Relaxed structures: In0.125Ga0.875As0.125Sb0.875/In0.25Al0.375Ga0.375As0.25Sb0.75 on GaSb(001)

Each layer is strained to the substrate's lattice, and an alloy is one quasirandom cell.

Bulk In0.25Al0.375Ga0.375As0.25Sb0.75, strained in its (001) plane (6 Al, 4 As, 6 Ga, 4 In and 12 Sb atoms), relaxed in r2SCAN+rVV10:
32
Lattice="8.6394 0 0 0 8.6394 0 0 0 12.2403" pbc="T T T"
Ga 4.348 0.096 0.613
Al 4.345 4.205 0.613
Ga 8.631 0.023 0.708
Al 8.633 4.295 0.728
Sb 2.2 0.112 2.165
Sb 2.207 4.186 2.23
Sb 6.45 4.374 2.228
Sb 6.459 8.607 2.171
Ga 6.456 6.522 3.748
In 2.167 6.503 3.798
Al 2.283 2.11 3.926
In 6.392 2.138 3.879
Sb 0.063 2.073 5.411
As 4.271 2.055 5.425
Sb 4.435 6.569 5.395
Sb 8.51 6.569 5.402
Ga 4.418 0.075 6.931
In 4.41 4.234 6.924
Ga 8.518 0.021 7.029
In 8.521 4.307 7.04
Sb 2.182 0.029 8.412
As 6.437 0.046 8.443
Sb 2.187 4.295 8.584
As 6.426 4.29 8.616
Ga 6.448 6.52 9.835
Al 6.381 2.136 9.898
Al 2.172 6.526 9.95
Al 2.275 2.119 10.068
As 4.377 2.14 11.412
Sb 8.599 2.144 11.406
Sb 4.338 6.497 11.432
Sb 8.612 6.497 11.425

A superlattice of the two layers (9 Al, 8 As, 30 Ga, 9 In and 40 Sb atoms), relaxed in r2SCAN:
96
Lattice="8.6394 0 0 0 8.6394 0 0 0 36.6636" pbc="T T T"
Ga 4.299 4.212 0.749
Ga 4.218 0.1 0.834
Ga 8.638 4.326 0.792
In 0.097 8.628 0.859
Sb 2.16 4.319 2.295
Sb 6.463 4.273 2.291
As 2.255 0.02 2.366
Sb 6.387 0.044 2.36
Ga 2.201 6.571 3.72
Ga 2.162 2.086 3.782
Ga 6.439 6.466 3.789
Ga 6.488 2.173 3.895
Sb 0.027 6.502 5.242
Sb 4.298 2.16 5.348
Sb 4.29 6.49 5.307
Sb 0.028 2.144 5.385
Ga 4.282 4.342 6.817
Ga 0.041 4.382 6.841
Ga 4.297 8.628 6.847
Ga 0.017 8.582 6.872
Sb 6.451 4.434 8.306
Sb 6.458 8.534 8.336
Sb 2.192 4.351 8.399
Sb 2.175 8.62 8.421
Ga 2.184 2.18 9.894
In 6.463 2.166 9.906
Ga 2.265 6.473 9.977
Ga 6.347 6.483 9.983
Sb 8.638 6.423 11.367
Sb 4.224 2.146 11.541
Sb 0.102 2.233 11.467
As 4.292 6.5 11.456
Ga 4.3 4.446 12.89
Ga 0.022 4.362 12.973
Ga 4.224 8.524 12.984
In 0.111 8.612 13.069
Sb 6.464 4.359 14.438
Sb 2.185 4.364 14.468
As 2.285 8.601 14.548
Sb 6.379 8.601 14.534
Ga 2.229 2.081 15.896
Ga 6.438 2.181 15.949
Ga 2.186 6.563 15.959
Ga 6.48 6.456 16.06
Sb 0.02 2.153 17.399
Sb 4.324 2.171 17.513
Sb 0.055 6.495 17.525
Sb 4.29 6.465 17.531
Ga 0.022 0.05 18.997
Al 0.058 4.277 19.028
Ga 4.321 8.635 19.004
Al 4.287 4.319 19.082
Sb 2.178 0.107 20.536
Sb 6.5 4.389 20.539
Sb 6.488 8.591 20.484
Sb 2.166 4.19 20.661
Ga 6.514 6.521 22.088
In 6.397 2.138 22.182
In 2.132 6.519 22.189
Al 2.287 2.092 22.3
Sb 4.455 6.565 23.705
Sb 0.052 2.067 23.75
As 4.292 2.052 23.763
Sb 8.506 6.566 23.8
Ga 4.429 0.063 25.258
In 4.411 4.239 25.257
Ga 8.513 0.034 25.381
In 8.522 4.286 25.399
Sb 2.187 0.024 26.742
As 6.436 0.044 26.774
Sb 2.193 4.29 26.935
As 6.421 4.284 26.958
Al 6.38 2.121 28.22
Ga 6.452 6.524 28.161
Al 2.168 6.53 28.294
Al 2.275 2.103 28.406
As 4.388 2.113 29.725
Sb 8.586 2.125 29.737
Sb 4.349 6.511 29.753
Sb 8.6 6.504 29.765
Al 4.372 4.194 31.111
Ga 4.364 0.095 31.203
Ga 8.611 0.021 31.311
Al 8.598 4.288 31.279
Sb 2.206 0.114 32.736
Sb 2.228 4.175 32.666
Sb 6.416 4.355 32.791
Sb 6.446 8.596 32.812
In 2.209 6.44 34.265
Al 2.293 2.177 34.414
Ga 6.4 6.477 34.361
In 6.354 2.154 34.504
Sb 0.113 2.233 35.908
Sb 8.568 6.404 35.857
As 4.191 2.141 36.023
Sb 4.357 6.491 36.022
